Relaxed structures from a DFT study of N on O's site in amorphous In-Zn oxide (In:Zn = 1:2)

They can include metastable forms and reference structures, such as a clean host or a free molecule. Learned potentials proposed many of the starting structures, and made any amorphous part.

A periodic cell (In24NO83Zn48, charge +1), relaxed in r2SCAN:
156
Lattice="12.4766 0 0 0 12.4766 0 0 0 12.4766" pbc="T T T"
O 9.524 9.149 0.148
O 8.712 0.624 0.241
O 2.67 9.751 0.239
O 11.221 11.506 0.281
In 0.78 10.633 0.583
In 6.596 12.461 0.603
O 12.049 6.415 0.736
In 7.293 9.17 0.811
O 11.634 2.243 0.869
O 9.267 6.568 0.977
Zn 9.416 2.338 1.144
Zn 10.542 5.166 1.092
O 1.888 3.83 1.333
In 7.409 5.689 1.335
O 5.163 9.202 1.259
O 4.504 12.204 1.33
Zn 10.747 7.983 1.38
O 4.589 3.018 1.578
In 3.635 4.979 1.583
In 9.632 11.687 1.611
O 2.88 6.99 1.676
O 0.021 9.006 1.671
Zn 3.735 10.464 1.769
Zn 0.921 7.245 1.898
O 8.163 3.76 1.982
O 5.492 5.841 2.023
O 7.741 10.901 1.967
In 0.105 3.529 2.202
Zn 6.311 3.008 2.507
O 0.888 11.758 2.465
O 6.742 1.078 2.581
O 9.918 1.094 2.677
In 4.923 7.707 2.683
O 7.148 8.112 2.818
Zn 3.011 2.433 2.934
O 11.001 4.609 2.938
Zn 5.2 0.109 3.251
In 11.879 0.503 3.271
O 0.964 2.051 3.365
O 10.663 7.88 3.385
O 10.684 11.082 3.419
Zn 11.895 9.539 3.486
O 3.175 10.032 3.593
Zn 8.953 4.14 3.731
O 3.264 4.284 3.679
Zn 7.2 9.994 3.656
Zn 8.241 1.082 3.768
O 0.981 7.077 3.871
Zn 8.772 7.609 3.888
Zn 2.166 11.809 3.891
O 3.543 0.81 3.964
O 6.498 4.007 4.161
Zn 2.336 5.818 4.259
Zn 2.018 8.677 4.445
In 11.417 6.207 4.505
O 4.156 6.856 4.463
O 5.899 11.114 4.476
Zn 4.926 4.884 4.573
O 9.181 5.831 4.688
O 8.763 2.65 4.957
O 8.471 9.253 4.959
Zn 9.598 10.84 5.03
Zn 0.699 2.681 5.185
O 0.451 9.645 5.177
Zn 4.391 10.213 5.223
O 11.741 1.147 5.328
O 8.474 12.401 5.347
N 0.207 4.603 5.469
Zn 6.869 2.901 5.682
Zn 9.876 1.375 5.842
O 1.778 12.059 5.877
O 1.465 5.303 6.038
In 3.741 0.917 6.114
O 5.788 1.391 6.059
O 3.243 8.981 6.183
O 2.284 2.452 6.29
Zn 8.535 5.327 6.441
Zn 4.463 6.892 6.42
Zn 12.271 12.101 6.419
O 11.417 7.165 6.482
Zn 11.512 9.067 6.503
In 6.659 12.017 6.516
O 4.599 4.912 6.594
Zn 7.739 8.768 6.661
O 10.778 10.841 6.655
O 4.518 11.467 6.802
Zn 2.882 4.151 6.971
In 1.806 10.292 7.006
Zn 11.722 4.172 7.107
O 5.927 7.973 7.17
O 7.353 3.973 7.271
In 0.968 6.929 7.374
O 8.592 7.095 7.409
O 7.852 10.534 7.533
O 9.947 4.47 7.649
O 9.751 1.117 7.764
Zn 1.458 1.423 7.817
O 0.503 8.883 7.948
Zn 9.494 11.598 7.942
O 3.028 7.123 8.043
Zn 8.828 2.894 8.074
Zn 4.248 8.772 8.09
O 0.05 2.735 8.218
Zn 5.686 4.368 8.208
O 3.29 1.02 8.347
O 0.302 12.393 8.392
In 10.316 6.445 8.543
O 12.333 5.659 8.573
Zn 11.37 1.274 8.836
O 6.401 12.364 8.821
In 7.037 7.158 8.866
O 2.691 4.27 8.965
O 2.455 10.433 9.008
In 4.298 11.712 8.951
Zn 0.783 4.126 9.334
O 5.243 9.755 9.381
Zn 3.549 2.527 9.495
O 5.494 5.933 9.472
O 5.407 3.08 9.638
In 7.265 10.541 9.676
Zn 6.497 1.474 9.827
Zn 1.176 8.868 9.796
O 8.354 2.301 9.887
O 8.553 5.828 9.934
In 3.336 6.144 9.907
O 8.077 8.625 9.906
O 9.341 11.429 9.961
Zn 1.184 11.64 10.033
O 10.874 7.418 10.39
O 11.115 1.422 10.717
O 1.608 7.236 10.773
Zn 9.248 0.783 10.866
In 8.162 4.054 10.918
O 0.13 10.085 10.877
O 4.117 11.75 10.991
In 10.578 10.199 11.138
O 0.35 4.387 11.181
O 4.253 7.728 11.213
Zn 12.363 6.411 11.264
O 3.129 2.214 11.401
In 8.997 7.369 11.394
Zn 11.4 3.167 11.518
Zn 5.588 6.315 11.515
In 4.623 9.808 11.503
O 6.221 1.497 11.754
O 3.709 4.978 11.805
O 6.68 10.631 11.798
In 5.021 3.151 11.927
Zn 2.015 3.709 11.899
O 1.369 12.384 11.859
O 6.582 4.628 12.089
Zn 3.289 0.422 12.249
O 9.775 3.898 12.23
Zn 12.163 0.732 12.26
O 7.046 7.326 12.318
Zn 2.689 7.797 12.39

A periodic cell (In24NO83Zn48, charge +1), relaxed in HSE06:
156
Lattice="12.4766 0 0 0 12.4766 0 0 0 12.4766" pbc="T T T"
O 9.526 9.141 0.117
O 2.662 9.749 0.239
O 8.704 0.632 0.255
O 11.208 11.511 0.307
In 0.78 10.639 0.594
In 6.593 12.455 0.606
O 12.053 6.445 0.717
In 7.283 9.164 0.797
O 11.644 2.253 0.878
O 9.259 6.569 0.941
Zn 10.547 5.189 1.112
Zn 9.424 2.353 1.163
O 1.904 3.824 1.344
In 7.417 5.685 1.284
O 5.16 9.174 1.261
O 4.518 12.185 1.331
Zn 10.757 7.984 1.36
O 4.596 3.027 1.559
In 3.649 4.974 1.573
In 9.621 11.711 1.628
O 2.886 6.971 1.665
O 0.029 9.022 1.674
Zn 3.742 10.443 1.764
Zn 0.919 7.247 1.906
O 7.749 10.888 1.945
O 8.152 3.779 1.978
O 5.516 5.819 2.009
In 0.124 3.52 2.204
Zn 6.309 2.996 2.486
O 0.867 11.78 2.468
O 6.743 1.069 2.583
O 9.922 1.096 2.687
In 4.959 7.675 2.665
O 7.155 8.114 2.803
Zn 3.01 2.446 2.943
O 11.078 4.649 2.916
Zn 5.196 0.1 3.25
In 11.867 0.503 3.288
O 0.953 2.05 3.373
O 10.672 7.861 3.373
O 10.664 11.088 3.423
Zn 11.871 9.54 3.479
Zn 7.202 9.989 3.643
O 3.159 10.068 3.595
O 3.287 4.299 3.665
Zn 8.237 1.077 3.781
Zn 8.745 4.166 3.794
O 1.002 7.089 3.873
Zn 8.785 7.613 3.886
Zn 2.154 11.832 3.892
O 3.547 0.819 3.973
O 6.52 3.983 4.167
Zn 2.369 5.841 4.258
Zn 2.002 8.711 4.436
In 11.425 6.187 4.491
O 4.204 6.857 4.451
O 5.904 11.105 4.478
Zn 4.948 4.883 4.562
O 9.176 5.83 4.694
O 8.741 2.63 4.981
O 8.462 9.248 4.959
Zn 9.59 10.836 5.046
Zn 0.701 2.68 5.191
O 0.438 9.668 5.171
Zn 4.376 10.225 5.213
O 11.735 1.131 5.332
O 8.462 12.393 5.361
N 0.226 4.614 5.477
Zn 6.855 2.884 5.719
Zn 9.871 1.36 5.851
O 1.774 12.05 5.898
O 1.46 5.3 6.021
In 3.738 0.909 6.12
O 5.776 1.372 6.076
O 3.241 8.983 6.178
O 2.295 2.445 6.289
Zn 4.482 6.878 6.42
Zn 12.258 12.082 6.427
Zn 8.554 5.342 6.467
O 11.432 7.151 6.467
Zn 11.53 9.057 6.502
In 6.645 12.005 6.515
O 4.607 4.898 6.581
Zn 7.747 8.774 6.671
O 10.763 10.824 6.671
O 4.514 11.467 6.803
Zn 2.882 4.152 6.966
In 1.82 10.284 7.007
Zn 11.733 4.183 7.116
O 5.938 7.961 7.181
O 7.357 3.98 7.279
In 0.973 6.919 7.36
O 8.609 7.103 7.43
O 7.836 10.543 7.54
O 9.956 4.476 7.666
O 9.754 1.125 7.777
Zn 1.458 1.406 7.804
O 0.524 8.867 7.93
O 3.031 7.112 8.028
Zn 9.482 11.602 7.952
Zn 8.83 2.9 8.086
Zn 4.258 8.768 8.079
O 0.065 2.737 8.216
Zn 5.687 4.371 8.216
O 3.288 1.016 8.349
O 0.291 12.397 8.395
In 10.327 6.436 8.544
O 12.348 5.661 8.561
Zn 11.381 1.288 8.844
O 6.387 12.358 8.833
In 7.046 7.155 8.867
In 4.29 11.711 8.948
O 2.702 4.278 8.963
O 2.443 10.438 8.999
Zn 0.795 4.132 9.328
O 5.23 9.767 9.375
Zn 3.549 2.526 9.497
O 5.492 5.948 9.46
O 5.402 3.076 9.639
In 7.246 10.54 9.677
Zn 6.495 1.475 9.836
Zn 1.148 8.871 9.795
O 8.346 2.318 9.902
O 8.543 5.831 9.936
In 3.338 6.155 9.894
O 8.051 8.629 9.903
O 9.322 11.433 9.976
Zn 1.174 11.631 10.035
O 10.867 7.371 10.371
O 11.114 1.426 10.727
O 1.617 7.236 10.758
Zn 9.246 0.799 10.879
In 8.189 4.068 10.923
O 0.098 10.087 10.878
O 4.091 11.73 10.978
O 0.364 4.371 11.175
O 4.256 7.738 11.195
In 10.564 10.251 11.165
Zn 12.375 6.403 11.256
O 3.139 2.217 11.404
In 9 7.382 11.373
Zn 11.405 3.17 11.537
Zn 5.586 6.312 11.5
In 4.615 9.809 11.49
O 6.194 1.476 11.76
O 3.727 4.985 11.798
O 6.659 10.622 11.798
In 5.028 3.148 11.916
Zn 2.032 3.717 11.911
O 1.357 12.373 11.87
O 6.592 4.615 12.065
Zn 3.291 0.416 12.237
O 9.78 3.904 12.241
Zn 12.155 0.731 12.274
O 7.047 7.328 12.302
Zn 2.706 7.796 12.384

A periodic cell (In24NO83Zn48, net moment 1 μB), relaxed in r2SCAN:
156
Lattice="12.4766 0 0 0 12.4766 0 0 0 12.4766" pbc="T T T"
O 8.718 0.579 0.22
O 9.492 9.206 0.228
O 2.724 9.821 0.231
O 11.242 11.436 0.215
O 11.947 6.523 0.54
In 0.789 10.588 0.541
In 6.595 0.016 0.619
O 11.696 2.17 0.896
Zn 10.575 5.193 0.949
In 7.29 9.202 0.856
O 9.232 6.545 0.989
Zn 9.367 2.293 1.158
O 1.584 4.418 1.301
O 5.18 9.25 1.277
In 7.384 5.672 1.395
Zn 10.751 8.016 1.371
O 4.505 12.22 1.363
In 9.657 11.579 1.54
O 0.09 8.939 1.648
O 4.462 3.042 1.653
In 3.539 5.039 1.714
O 2.904 7.095 1.71
Zn 0.896 7.063 1.811
Zn 3.73 10.477 1.814
O 8.077 3.719 2.027
O 7.74 10.934 2.022
O 5.452 5.848 2.063
In 0.08 3.483 2.273
O 0.934 11.645 2.482
O 9.92 1.018 2.643
O 6.713 1.1 2.598
Zn 6.232 3.023 2.584
In 4.908 7.745 2.698
O 10.898 4.599 2.788
O 7.136 8.134 2.853
Zn 3.117 2.345 3.069
In 11.906 0.426 3.182
Zn 5.229 0.056 3.279
O 1.071 1.966 3.272
O 10.642 7.909 3.371
O 10.747 11.002 3.375
Zn 12.058 9.502 3.462
O 3.239 9.921 3.63
Zn 8.247 1.051 3.738
Zn 9.076 4.104 3.67
O 3.14 4.233 3.74
Zn 7.232 10 3.699
O 0.912 6.839 3.779
Zn 8.758 7.616 3.88
Zn 2.185 11.663 3.94
O 3.571 0.704 4.042
O 6.284 4.018 4.22
Zn 2.236 8.286 4.409
Zn 1.714 5.23 4.482
In 11.353 6.226 4.458
O 4.08 6.983 4.478
O 5.938 11.114 4.53
Zn 4.755 5.002 4.622
O 9.152 5.819 4.667
O 8.754 2.652 4.923
N 12.351 4.278 5.012
O 8.496 9.24 4.997
Zn 9.658 10.811 4.986
Zn 0.746 2.474 5.148
O 0.638 9.392 5.135
O 11.748 1.05 5.253
Zn 4.441 10.184 5.256
O 8.515 12.371 5.319
Zn 6.865 2.966 5.684
Zn 9.884 1.353 5.786
O 1.758 12.002 5.884
O 5.834 1.415 6.103
In 3.786 0.926 6.165
O 2.315 2.462 6.282
O 3.382 8.948 6.274
Zn 8.565 5.336 6.444
O 1.651 5.421 6.384
Zn 11.6 9.004 6.438
Zn 4.365 6.944 6.464
O 11.437 7.083 6.508
In 6.701 12.042 6.543
Zn 12.298 12.094 6.466
O 10.843 10.784 6.618
O 4.63 4.966 6.672
Zn 7.719 8.775 6.684
Zn 11.648 4.04 6.779
O 4.544 11.499 6.83
In 1.864 10.206 6.946
Zn 2.92 4.17 7.088
O 5.952 7.959 7.215
O 7.4 3.987 7.306
O 8.598 7.094 7.436
In 0.984 6.948 7.507
O 7.881 10.549 7.549
O 10.039 4.499 7.634
O 9.777 1.119 7.719
Zn 1.47 1.497 7.839
Zn 9.563 11.564 7.927
O 0.514 8.917 7.963
O 0.017 2.832 8.089
Zn 8.874 2.911 8.085
Zn 5.704 4.359 8.244
O 3.062 7.235 8.216
Zn 4.322 8.783 8.183
O 0.292 0.022 8.4
O 3.287 1.077 8.393
In 10.319 6.511 8.551
Zn 11.365 1.369 8.82
In 7.036 7.123 8.886
O 6.434 12.399 8.854
O 12.318 5.983 8.996
O 2.464 10.504 8.977
In 4.308 11.757 8.973
O 2.63 4.283 9.076
Zn 0.661 4.222 9.248
O 5.263 9.838 9.425
O 5.527 5.902 9.548
Zn 3.496 2.558 9.607
O 5.372 3.081 9.677
In 7.295 10.569 9.698
Zn 1.337 8.925 9.791
Zn 6.488 1.498 9.888
O 8.373 2.292 9.885
O 9.408 11.364 9.941
O 8.653 5.817 9.989
In 3.35 6.157 9.986
O 7.972 8.611 9.964
Zn 1.165 11.678 10.005
O 10.746 7.791 10.395
O 11.118 1.425 10.699
Zn 9.281 0.72 10.849
O 1.656 7.311 10.839
In 8.158 4.031 10.95
O 0.209 10.096 10.851
In 10.632 9.983 11.037
O 4.183 11.841 11.019
O 0.311 4.348 11.129
Zn 12.352 6.509 11.084
O 4.292 7.785 11.236
O 3.076 2.288 11.524
In 8.933 7.39 11.453
In 4.656 9.872 11.54
Zn 11.42 3.137 11.577
Zn 5.572 6.34 11.59
O 6.246 1.592 11.825
O 6.712 10.677 11.829
O 1.382 12.386 11.848
O 3.725 5.027 11.887
In 4.986 3.204 12.004
Zn 1.963 3.83 11.969
O 6.59 4.641 12.119
Zn 12.148 0.678 12.225
Zn 3.264 0.444 12.28
O 9.75 3.801 12.274
O 7.015 7.342 12.399
Zn 2.729 7.858 12.43

A periodic cell (In24NO83Zn48, net moment 1 μB), relaxed in HSE06:
156
Lattice="12.4766 0 0 0 12.4766 0 0 0 12.4766" pbc="T T T"
O 8.709 0.583 0.224
O 9.486 9.184 0.205
O 2.714 9.817 0.232
O 11.224 11.422 0.224
O 11.957 6.522 0.55
In 0.785 10.594 0.545
In 6.592 0.009 0.623
In 7.279 9.194 0.845
O 11.687 2.174 0.88
Zn 10.572 5.2 0.963
O 9.222 6.537 0.966
Zn 9.375 2.299 1.15
O 1.615 4.354 1.308
O 5.176 9.22 1.28
In 7.391 5.653 1.362
Zn 10.752 8.01 1.36
O 4.516 12.2 1.365
In 9.652 11.599 1.547
O 4.467 3.05 1.647
O 0.086 8.953 1.643
In 3.544 5.032 1.708
O 2.902 7.072 1.696
Zn 0.896 7.087 1.829
Zn 3.736 10.454 1.809
O 8.088 3.73 2.028
O 5.465 5.835 2.025
O 7.751 10.918 2
In 0.08 3.464 2.248
O 0.909 11.659 2.488
O 9.931 1.016 2.641
O 6.717 1.093 2.594
Zn 6.24 3.02 2.579
In 4.937 7.711 2.683
O 10.924 4.584 2.785
O 7.141 8.134 2.841
Zn 3.105 2.362 3.075
In 11.892 0.417 3.211
Zn 5.224 0.057 3.276
O 1.043 1.969 3.278
O 10.649 7.893 3.364
O 10.727 11.007 3.379
Zn 12.04 9.509 3.455
O 3.223 9.954 3.634
Zn 8.25 1.052 3.738
Zn 9.094 4.103 3.674
O 3.139 4.25 3.735
Zn 7.23 9.995 3.685
O 0.919 6.86 3.794
Zn 8.764 7.616 3.88
Zn 2.172 11.682 3.945
O 3.571 0.72 4.049
O 6.275 4.002 4.219
Zn 2.232 8.323 4.413
Zn 1.721 5.251 4.488
In 11.361 6.234 4.47
O 4.125 6.99 4.465
O 5.942 11.111 4.529
Zn 4.756 4.993 4.627
O 9.169 5.818 4.671
O 8.758 2.646 4.919
N 12.338 4.293 5.029
O 8.486 9.237 4.995
Zn 9.648 10.809 5.002
O 0.624 9.414 5.132
Zn 0.739 2.479 5.151
Zn 4.429 10.199 5.247
O 11.742 1.044 5.262
O 8.505 12.371 5.325
Zn 6.87 2.962 5.683
Zn 9.874 1.343 5.797
O 1.75 11.99 5.9
O 5.837 1.406 6.113
In 3.797 0.934 6.166
O 2.321 2.455 6.277
O 3.376 8.947 6.262
O 1.611 5.409 6.396
Zn 11.618 9.005 6.444
Zn 8.584 5.348 6.456
Zn 4.384 6.949 6.455
O 11.44 7.083 6.513
In 6.692 12.037 6.537
Zn 12.289 12.084 6.474
O 10.831 10.779 6.632
O 4.622 4.969 6.671
Zn 7.727 8.783 6.693
Zn 11.666 4.073 6.821
O 4.542 11.507 6.826
In 1.875 10.202 6.947
Zn 2.908 4.18 7.087
O 5.956 7.961 7.226
O 7.403 3.992 7.298
In 0.984 6.942 7.517
O 8.604 7.101 7.455
O 7.865 10.563 7.552
O 9.779 1.128 7.731
O 10.04 4.513 7.657
Zn 1.48 1.484 7.829
Zn 9.551 11.567 7.939
O 0.535 8.909 7.952
O 0.038 2.838 8.099
Zn 8.869 2.921 8.093
Zn 5.709 4.369 8.242
O 3.061 7.233 8.213
Zn 4.323 8.779 8.184
O 0.295 0.026 8.403
O 3.299 1.08 8.389
In 10.318 6.515 8.566
Zn 11.38 1.378 8.816
In 7.038 7.132 8.888
O 6.424 12.394 8.868
O 12.312 5.981 8.99
O 2.463 10.504 8.966
In 4.306 11.757 8.967
O 2.645 4.293 9.08
Zn 0.682 4.231 9.259
O 5.255 9.847 9.423
O 5.534 5.917 9.541
Zn 3.515 2.563 9.604
O 5.382 3.089 9.676
In 7.279 10.568 9.699
Zn 1.325 8.929 9.792
Zn 6.488 1.504 9.895
O 8.367 2.308 9.897
O 8.652 5.826 9.994
In 3.36 6.166 9.978
O 7.953 8.617 9.965
O 9.396 11.349 9.952
Zn 1.163 11.668 10.008
O 10.734 7.79 10.387
O 11.115 1.421 10.695
O 1.664 7.307 10.827
Zn 9.282 0.718 10.852
In 8.178 4.047 10.945
O 0.19 10.095 10.854
In 10.623 9.981 11.044
O 4.146 11.815 11.003
O 0.318 4.342 11.134
Zn 12.364 6.504 11.094
O 4.296 7.795 11.22
In 8.925 7.398 11.444
O 3.094 2.287 11.518
In 4.648 9.873 11.53
Zn 11.419 3.132 11.569
Zn 5.568 6.333 11.589
O 6.207 1.562 11.829
O 6.69 10.669 11.832
O 3.744 5.03 11.877
O 1.368 12.378 11.86
In 4.994 3.2 12.004
Zn 1.98 3.828 11.962
O 6.604 4.621 12.104
Zn 12.127 0.663 12.227
Zn 3.264 0.438 12.267
O 9.755 3.813 12.264
O 7.016 7.338 12.392
Zn 2.746 7.857 12.422

A periodic cell (In24NO83Zn48, charge -1), relaxed in r2SCAN:
156
Lattice="12.4766 0 0 0 12.4766 0 0 0 12.4766" pbc="T T T"
Zn 2.707 7.89 0.009
O 8.722 0.572 0.218
O 9.513 9.194 0.196
O 11.253 11.433 0.192
O 2.743 9.85 0.258
O 11.931 6.508 0.542
In 0.79 10.574 0.531
In 6.595 0.017 0.622
In 7.325 9.207 0.833
O 11.723 2.198 0.941
Zn 10.57 5.169 0.906
O 9.229 6.531 0.935
Zn 9.378 2.289 1.162
O 5.214 9.297 1.279
O 1.544 4.404 1.367
In 7.398 5.652 1.363
Zn 10.747 7.989 1.365
O 4.507 12.232 1.365
In 9.675 11.572 1.529
O 0.086 8.926 1.635
O 4.441 3.045 1.664
O 2.912 7.105 1.743
In 3.51 5.045 1.757
Zn 0.883 7.023 1.81
Zn 3.737 10.493 1.843
O 8.058 3.693 2.002
O 5.459 5.836 1.991
O 7.759 10.932 2.017
In 0.042 3.512 2.431
O 0.941 11.648 2.468
O 9.924 1.002 2.643
O 6.707 1.092 2.603
Zn 6.217 3.016 2.575
In 4.963 7.743 2.632
O 10.807 4.605 2.738
O 7.182 8.129 2.811
Zn 3.101 2.371 3.11
In 11.915 0.417 3.189
Zn 5.218 0.056 3.289
O 1.082 1.943 3.303
O 10.648 7.868 3.368
O 10.752 10.978 3.364
Zn 12.056 9.458 3.459
O 3.223 9.936 3.647
Zn 8.245 1.042 3.735
Zn 9.035 4.095 3.666
Zn 7.232 9.986 3.682
O 3.166 4.26 3.78
O 0.92 6.826 3.758
Zn 8.769 7.599 3.889
Zn 2.172 11.666 3.951
O 3.569 0.711 4.058
O 6.317 4.024 4.204
In 11.355 6.144 4.432
O 4.202 7.024 4.406
Zn 2.24 8.242 4.368
O 5.933 11.092 4.521
Zn 4.807 5.046 4.607
Zn 1.688 5.203 4.595
O 9.125 5.804 4.673
O 8.739 2.636 4.922
N 12.43 4.308 5.025
O 8.481 9.226 4.997
Zn 9.652 10.797 4.971
O 0.644 9.386 5.122
Zn 0.717 2.483 5.177
O 11.739 1.021 5.258
Zn 4.436 10.157 5.258
O 8.508 12.357 5.314
Zn 6.848 2.973 5.691
Zn 9.881 1.344 5.782
O 1.759 12.001 5.898
O 5.827 1.41 6.094
In 3.773 0.941 6.179
O 2.321 2.517 6.307
O 2.278 5.974 6.293
O 3.389 8.908 6.284
Zn 8.55 5.314 6.444
Zn 4.221 6.924 6.397
Zn 11.598 8.998 6.418
O 11.436 7.068 6.496
In 6.689 12.033 6.533
Zn 12.297 12.08 6.482
O 10.828 10.777 6.601
Zn 11.633 4.036 6.717
O 4.724 4.955 6.671
Zn 7.681 8.756 6.677
O 4.538 11.497 6.82
In 1.867 10.181 6.939
Zn 2.942 4.254 7.022
O 5.915 7.915 7.209
O 7.406 3.962 7.326
O 8.585 7.08 7.422
In 0.97 6.968 7.47
O 7.865 10.536 7.54
O 10.044 4.48 7.625
O 9.778 1.102 7.718
Zn 1.467 1.51 7.851
O 0.468 8.947 7.948
Zn 9.557 11.548 7.915
O 0.002 2.829 8.088
Zn 8.881 2.888 8.083
Zn 4.352 8.738 8.195
Zn 5.701 4.36 8.264
O 0.277 0.03 8.402
O 3.289 1.094 8.399
In 10.327 6.494 8.516
O 2.854 7.523 8.549
Zn 11.358 1.375 8.833
O 6.429 12.396 8.85
In 7.018 7.09 8.87
O 2.624 4.334 9.015
O 12.342 5.976 8.956
O 2.459 10.55 8.96
In 4.297 11.751 8.97
Zn 0.657 4.212 9.24
O 5.263 9.837 9.435
Zn 3.472 2.604 9.593
O 5.47 5.921 9.556
O 5.362 3.08 9.691
Zn 1.458 8.849 9.744
In 7.294 10.559 9.688
Zn 6.468 1.486 9.901
O 8.366 2.259 9.88
O 7.961 8.593 9.933
O 9.423 11.34 9.931
O 8.63 5.793 9.964
Zn 1.134 11.642 9.993
In 3.292 6.172 10.064
O 10.741 7.753 10.365
O 11.128 1.419 10.72
Zn 9.296 0.699 10.85
O 0.254 10.027 10.835
In 8.144 4.005 10.931
O 1.616 7.288 10.978
In 10.674 9.959 11.012
O 4.209 11.849 11.023
O 0.312 4.345 11.121
Zn 12.327 6.51 11.087
O 4.284 7.793 11.307
In 8.924 7.378 11.417
O 3.048 2.295 11.513
Zn 11.439 3.128 11.609
Zn 5.562 6.345 11.598
In 4.668 9.877 11.553
O 6.241 1.605 11.84
O 6.734 10.686 11.819
O 1.373 12.375 11.835
O 3.687 5.009 11.913
In 4.962 3.207 12.016
Zn 1.925 3.816 12.039
O 6.58 4.639 12.09
O 9.737 3.772 12.248
Zn 3.25 0.44 12.262
Zn 12.166 0.697 12.268
O 7.015 7.353 12.378

A periodic cell (In24NO83Zn48, charge -1), relaxed in HSE06:
156
Lattice="12.4766 0 0 0 12.4766 0 0 0 12.4766" pbc="T T T"
Zn 2.729 7.883 0.001
O 8.714 0.575 0.223
O 9.509 9.166 0.172
O 11.233 11.416 0.201
O 2.731 9.843 0.258
In 0.786 10.579 0.537
In 6.591 0.007 0.626
O 11.945 6.503 0.564
In 7.317 9.196 0.822
O 11.71 2.196 0.909
Zn 10.568 5.173 0.928
O 9.221 6.519 0.914
Zn 9.386 2.294 1.151
In 7.405 5.634 1.331
O 5.211 9.265 1.283
O 1.586 4.341 1.359
Zn 10.747 7.979 1.357
O 4.518 12.208 1.368
In 9.669 11.594 1.537
O 0.077 8.943 1.633
O 4.449 3.052 1.654
O 2.913 7.08 1.731
In 3.52 5.037 1.751
Zn 0.888 7.059 1.835
Zn 3.742 10.466 1.836
O 5.47 5.83 1.938
O 8.076 3.706 2.005
O 7.771 10.915 1.994
In 0.051 3.486 2.365
O 0.914 11.67 2.471
O 9.936 1.003 2.641
O 6.712 1.081 2.597
Zn 6.228 3.008 2.564
In 4.99 7.71 2.622
O 10.848 4.579 2.745
O 7.193 8.126 2.795
Zn 3.087 2.39 3.12
In 11.899 0.407 3.223
Zn 5.212 0.057 3.286
O 1.047 1.954 3.308
O 10.655 7.844 3.364
O 10.726 10.985 3.37
Zn 12.023 9.461 3.454
O 3.203 9.963 3.648
Zn 8.248 1.043 3.735
Zn 9.055 4.09 3.674
Zn 7.227 9.979 3.666
O 3.161 4.277 3.771
O 0.928 6.865 3.779
Zn 8.775 7.596 3.891
Zn 2.159 11.686 3.952
O 3.566 0.727 4.062
O 6.308 3.998 4.198
O 4.288 7.01 4.403
Zn 2.205 8.305 4.395
In 11.364 6.141 4.45
O 5.932 11.085 4.518
Zn 4.814 5.034 4.613
Zn 1.69 5.232 4.598
O 9.141 5.798 4.678
O 8.742 2.626 4.92
O 8.468 9.221 4.995
Zn 9.635 10.796 4.99
N 12.434 4.358 5.087
O 0.61 9.432 5.123
Zn 0.689 2.524 5.169
Zn 4.421 10.166 5.247
O 11.731 1.023 5.268
O 8.493 12.357 5.32
Zn 6.846 2.963 5.69
Zn 9.868 1.333 5.795
O 1.755 11.994 5.912
O 5.821 1.396 6.1
In 3.773 0.944 6.177
O 2.318 2.512 6.296
O 2.29 5.994 6.3
O 3.361 8.906 6.257
Zn 4.23 6.922 6.386
Zn 11.607 9.01 6.434
Zn 8.566 5.322 6.459
O 11.435 7.081 6.51
In 6.674 12.025 6.526
Zn 12.288 12.073 6.482
O 10.81 10.781 6.617
O 4.722 4.944 6.671
Zn 7.682 8.761 6.685
Zn 11.655 4.08 6.784
O 4.532 11.498 6.818
In 1.878 10.189 6.95
Zn 2.935 4.258 7.016
O 5.91 7.92 7.224
O 7.409 3.959 7.316
O 8.585 7.085 7.44
In 0.973 6.971 7.465
O 7.845 10.548 7.541
O 9.776 1.111 7.732
O 10.039 4.496 7.66
Zn 1.472 1.501 7.834
O 0.492 8.945 7.938
Zn 9.54 11.552 7.929
O 0.021 2.832 8.111
Zn 8.874 2.896 8.094
Zn 4.35 8.739 8.201
Zn 5.709 4.366 8.264
O 0.285 0.028 8.4
O 3.297 1.093 8.389
In 10.331 6.504 8.524
O 2.859 7.524 8.548
Zn 11.373 1.373 8.827
O 12.345 5.972 8.929
In 7.018 7.103 8.875
O 6.419 12.391 8.863
O 2.64 4.341 9.016
O 2.464 10.55 8.955
In 4.297 11.754 8.967
Zn 0.681 4.225 9.253
O 5.259 9.848 9.435
Zn 3.492 2.605 9.585
O 5.483 5.933 9.553
O 5.371 3.085 9.692
Zn 1.449 8.845 9.746
In 7.278 10.557 9.69
Zn 6.47 1.49 9.909
O 8.361 2.275 9.896
O 7.951 8.6 9.931
O 9.412 11.325 9.943
O 8.627 5.805 9.967
Zn 1.133 11.628 9.995
In 3.305 6.181 10.052
O 10.737 7.74 10.36
O 11.122 1.409 10.711
O 0.234 10.025 10.837
Zn 9.293 0.696 10.853
In 8.167 4.025 10.925
O 1.625 7.279 10.97
In 10.665 9.957 11.021
O 4.177 11.824 11.011
O 0.314 4.345 11.126
Zn 12.339 6.505 11.104
O 4.292 7.803 11.291
In 8.92 7.383 11.407
O 3.067 2.293 11.503
In 4.661 9.876 11.546
Zn 11.434 3.122 11.586
Zn 5.558 6.335 11.603
O 6.203 1.572 11.845
O 6.715 10.676 11.824
O 1.361 12.364 11.845
O 3.708 5.012 11.894
In 4.97 3.202 12.012
Zn 1.948 3.821 12.015
O 6.596 4.615 12.077
Zn 3.249 0.435 12.249
O 9.747 3.787 12.237
Zn 12.144 0.676 12.26
O 7.021 7.348 12.366
